Relaxed structures from a DFT study of atomic H adsorbed on Co/Si-terminated CoSi(100) precovered with 15.4 Si per nm²

They can include metastable forms and reference structures, such as a clean host or a free molecule. Learned potentials proposed many of the starting structures, and made any amorphous part.

A slab (Co48HSi66), relaxed in rev-vdW-DF2 with the first 48 atoms held:
115
Lattice="12.4992 0 0 -3.1248 9.3744 0 0 0 25" pbc="T T F"
Co 0 2.219 6
Co 6.25 2.219 6
Co 3.125 5.344 6
Co 9.374 5.344 6
Co 0 8.469 6
Co 6.25 8.469 6
Si 0.983 0 6.055
Si 7.232 0 6.055
Si 4.107 3.125 6.055
Si 10.357 3.125 6.055
Si 0.983 6.25 6.055
Si 7.232 6.25 6.055
Si 4.687 0.58 6.874
Si 10.937 0.58 6.874
Co 2.468 1.562 6.929
Co 8.718 1.562 6.929
Si 1.562 3.704 6.874
Si 7.812 3.704 6.874
Co -0.657 4.687 6.929
Co 5.593 4.687 6.929
Si -1.562 6.829 6.874
Si 4.687 6.829 6.874
Co 2.468 7.812 6.929
Co 8.718 7.812 6.929
Co 4.687 2.468 8.21
Co 10.937 2.468 8.21
Co 1.562 5.593 8.21
Co 7.812 5.593 8.21
Co -1.562 8.718 8.21
Co 4.687 8.718 8.21
Si 0.58 1.562 8.264
Si 6.829 1.562 8.264
Si 3.704 4.687 8.264
Si 9.954 4.687 8.264
Si 0.58 7.812 8.264
Si 6.829 7.812 8.264
Co 5.344 0 9.139
Co 11.594 0 9.139
Si 3.125 0.983 9.084
Si 9.374 0.983 9.084
Co 2.219 3.125 9.139
Co 8.469 3.125 9.139
Si 0 4.107 9.084
Si 6.25 4.107 9.084
Co -0.906 6.25 9.139
Co 5.344 6.25 9.139
Si 3.125 7.232 9.084
Si 9.374 7.232 9.084
Co -0.002 2.217 10.421
Co 6.25 2.217 10.434
Co 3.141 5.339 10.431
Co 9.365 5.324 10.444
Co -0.001 8.464 10.432
Co 6.255 8.455 10.423
Si 0.991 0.002 10.48
Si 4.115 3.136 10.479
Si 10.35 3.123 10.486
Si 7.24 6.244 10.496
Si 0.988 6.257 10.473
Si 4.112 9.373 10.48
Si 4.689 0.593 11.281
Si 10.938 0.578 11.269
Co 2.485 1.581 11.344
Si 1.567 3.707 11.277
Si 7.818 3.7 11.305
Co -0.656 4.689 11.33
Si -1.557 6.835 11.276
Si 4.701 6.812 11.292
Co 2.465 7.815 11.338
Co 8.74 7.818 11.33
Co 8.723 1.544 11.374
Co 5.613 4.698 11.366
Co 1.613 5.545 12.637
Co 4.729 8.629 12.642
Si 6.817 1.517 12.74
Si 0.621 1.564 12.68
Co 10.956 2.415 12.671
Co 4.684 2.486 12.665
Co 7.822 5.585 12.713
Si 6.875 7.807 12.734
Co -1.552 8.713 12.675
Si 9.955 4.62 12.795
Si 3.745 4.67 12.756
Si 0.583 7.786 12.777
Si -0.046 4.064 13.439
Si 9.414 7.137 13.445
Si 3.14 0.902 13.474
Si 9.382 0.86 13.52
Si 6.285 4.006 13.502
Co -0.941 6.206 13.499
Si 3.092 7.179 13.464
Co 2.176 9.359 13.492
Co 8.49 9.366 13.512
Co 8.425 3.04 13.557
Co 2.14 3.121 13.641
Co 5.366 6.214 13.687
Si 11.542 1.825 14.897
Si 2.097 5.273 14.932
Si 4.47 2.727 15.045
Si 4.712 8.337 14.97
Si 7.693 6.17 15.096
Si -1.759 9.066 15.106
Si -0.19 7.265 15.437
Si 6.026 0.982 15.51
Si 9.006 4.186 15.457
Si 4.394 5.059 15.471
Si 8.325 1.804 15.608
Si -1.157 5.089 15.592
Si 2.202 8.126 15.611
Si 0.686 3.419 15.704
Si 8.469 8.457 15.67
Si 2.378 1.797 15.8
Si 5.77 6.731 16.385
Si 10.25 0.864 16.621
H 10.51 1.266 18.048

A slab (Co48HSi66), relaxed in rev-vdW-DF2 with the first 48 atoms held:
115
Lattice="12.4992 0 0 -3.1248 9.3744 0 0 0 25" pbc="T T F"
Co 0 2.219 6
Co 6.25 2.219 6
Co 3.125 5.344 6
Co 9.374 5.344 6
Co 0 8.469 6
Co 6.25 8.469 6
Si 0.983 0 6.055
Si 7.232 0 6.055
Si 4.107 3.125 6.055
Si 10.357 3.125 6.055
Si 0.983 6.25 6.055
Si 7.232 6.25 6.055
Si 4.687 0.58 6.874
Si 10.937 0.58 6.874
Co 2.468 1.562 6.929
Co 8.718 1.562 6.929
Si 1.562 3.704 6.874
Si 7.812 3.704 6.874
Co -0.657 4.687 6.929
Co 5.593 4.687 6.929
Si -1.562 6.829 6.874
Si 4.687 6.829 6.874
Co 2.468 7.812 6.929
Co 8.718 7.812 6.929
Co 4.687 2.468 8.21
Co 10.937 2.468 8.21
Co 1.562 5.593 8.21
Co 7.812 5.593 8.21
Co -1.562 8.718 8.21
Co 4.687 8.718 8.21
Si 0.58 1.562 8.264
Si 6.829 1.562 8.264
Si 3.704 4.687 8.264
Si 9.954 4.687 8.264
Si 0.58 7.812 8.264
Si 6.829 7.812 8.264
Co 5.344 0 9.139
Co 11.594 0 9.139
Si 3.125 0.983 9.084
Si 9.374 0.983 9.084
Co 2.219 3.125 9.139
Co 8.469 3.125 9.139
Si 0 4.107 9.084
Si 6.25 4.107 9.084
Co -0.906 6.25 9.139
Co 5.344 6.25 9.139
Si 3.125 7.232 9.084
Si 9.374 7.232 9.084
Co -0.004 2.208 10.428
Co 6.252 2.213 10.431
Co 3.135 5.346 10.432
Co 9.364 5.331 10.437
Co 0 8.454 10.428
Co 6.254 8.461 10.431
Si 4.116 3.136 10.471
Si 10.357 3.123 10.486
Si 0.988 6.257 10.481
Si 7.237 6.253 10.495
Si -2.137 9.371 10.475
Si 4.109 9.368 10.488
Si 4.691 0.581 11.269
Si 10.943 0.58 11.293
Co 2.484 1.571 11.312
Si 1.562 3.713 11.266
Si 7.816 3.706 11.293
Co -0.653 4.695 11.334
Si -1.567 6.834 11.28
Si 4.7 6.822 11.297
Co 8.722 1.548 11.362
Co 5.613 4.705 11.351
Co 2.479 7.802 11.356
Co 8.721 7.825 11.361
Co 4.698 2.477 12.638
Si 0.627 1.555 12.703
Co 10.977 2.417 12.687
Si 3.757 4.691 12.728
Co 1.606 5.556 12.671
Co 7.819 5.589 12.702
Si 6.861 7.809 12.735
Co 4.724 8.633 12.68
Co -1.565 8.718 12.656
Si 6.819 1.516 12.759
Si 9.953 4.633 12.761
Si 0.581 7.773 12.775
Si 3.151 0.895 13.425
Si 9.344 0.908 13.492
Co 2.205 3.113 13.493
Co 8.426 3.056 13.538
Si 6.275 3.992 13.475
Si -0.019 4.076 13.455
Co -0.957 6.212 13.512
Si 9.398 7.148 13.485
Si 3.082 7.163 13.526
Co 2.16 9.353 13.47
Co 11.585 0.015 13.686
Co 5.361 6.207 13.731
Si 11.647 2.037 14.929
Si 4.371 2.687 15.028
Si 2.032 4.986 14.957
Si 4.786 8.304 15.037
Si -1.785 9.19 15.016
Si 7.603 6.081 15.061
Si -0.238 7.382 15.398
Si 5.997 0.963 15.472
Si 8.995 4.216 15.464
Si 4.356 5.007 15.476
Si 2.087 2.033 15.596
Si 8.244 1.963 15.648
Si -1.234 5.197 15.582
Si 2.205 8.108 15.621
Si 10.119 0.393 15.797
Si 8.699 8.12 15.876
Si 0.449 3.66 16.344
Si 5.741 6.612 16.452
H 0.268 3.561 17.837

A slab (Co48HSi66), relaxed in rev-vdW-DF2 with the first 48 atoms held:
115
Lattice="12.4992 0 0 -3.1248 9.3744 0 0 0 25" pbc="T T F"
Co 0 2.219 6
Co 6.25 2.219 6
Co 3.125 5.344 6
Co 9.374 5.344 6
Co 0 8.469 6
Co 6.25 8.469 6
Si 0.983 0 6.055
Si 7.232 0 6.055
Si 4.107 3.125 6.055
Si 10.357 3.125 6.055
Si 0.983 6.25 6.055
Si 7.232 6.25 6.055
Si 4.687 0.58 6.874
Si 10.937 0.58 6.874
Co 2.468 1.562 6.929
Co 8.718 1.562 6.929
Si 1.562 3.704 6.874
Si 7.812 3.704 6.874
Co -0.657 4.687 6.929
Co 5.593 4.687 6.929
Si -1.562 6.829 6.874
Si 4.687 6.829 6.874
Co 2.468 7.812 6.929
Co 8.718 7.812 6.929
Co 4.687 2.468 8.21
Co 10.937 2.468 8.21
Co 1.562 5.593 8.21
Co 7.812 5.593 8.21
Co -1.562 8.718 8.21
Co 4.687 8.718 8.21
Si 0.58 1.562 8.264
Si 6.829 1.562 8.264
Si 3.704 4.687 8.264
Si 9.954 4.687 8.264
Si 0.58 7.812 8.264
Si 6.829 7.812 8.264
Co 5.344 0 9.139
Co 11.594 0 9.139
Si 3.125 0.983 9.084
Si 9.374 0.983 9.084
Co 2.219 3.125 9.139
Co 8.469 3.125 9.139
Si 0 4.107 9.084
Si 6.25 4.107 9.084
Co -0.906 6.25 9.139
Co 5.344 6.25 9.139
Si 3.125 7.232 9.084
Si 9.374 7.232 9.084
Co 0.004 2.205 10.427
Co 6.255 2.227 10.432
Co 3.133 5.321 10.417
Co 9.363 5.351 10.449
Co -0.008 8.463 10.433
Co 6.269 8.458 10.418
Si 7.239 0.01 10.463
Si 4.12 3.117 10.469
Si 10.357 3.135 10.471
Si 0.986 6.248 10.475
Si 7.239 6.259 10.51
Si -2.144 9.372 10.497
Si 4.699 0.571 11.28
Si 10.943 0.567 11.289
Co 8.719 1.589 11.318
Si 1.557 3.69 11.277
Si 7.822 3.735 11.308
Co -0.661 4.689 11.329
Si -1.558 6.84 11.3
Si 4.688 6.814 11.272
Co 2.459 7.804 11.322
Co 2.475 1.57 11.361
Co 5.634 4.686 11.365
Co 8.717 7.822 11.415
Co 4.705 2.435 12.645
Co 10.962 2.414 12.636
Co 1.626 5.528 12.625
Co 4.705 8.695 12.557
Si 0.599 1.531 12.743
Si 3.73 4.625 12.666
Co -1.569 8.707 12.698
Si 6.844 1.536 12.774
Si 9.968 4.676 12.773
Co 7.813 5.606 12.782
Si 0.607 7.775 12.778
Si 6.821 7.796 12.779
Si 9.305 0.927 13.414
Si -0.015 4.072 13.438
Si 3.162 0.866 13.458
Co 8.454 3.103 13.535
Si 6.277 4.026 13.532
Co -0.89 6.213 13.541
Co 5.277 6.215 13.538
Si 3.157 7.195 13.453
Co 2.23 9.327 13.511
Co 2.173 3.082 13.625
Si 9.421 7.162 13.555
Co 11.514 0.015 13.702
Si 11.384 2.071 14.918
Si 2.35 5.196 14.892
Si 4.474 2.569 15.004
Si -1.592 9.012 15.099
Si 8.021 5.816 15.178
Si 4.686 4.866 15.421
Si 0.079 7.354 15.424
Si 5.092 7.681 15.362
Si 6.098 0.973 15.489
Si 9.483 3.96 15.51
Si 9.937 0.049 15.616
Si 8.342 1.907 15.625
Si 0.799 3.422 15.681
Si -0.869 5.186 15.696
Si 2.535 8.069 15.664
Si 2.398 1.745 15.851
Si 8.817 8.127 15.877
Si 6.2 6.033 16.679
H 6.522 5.949 18.149
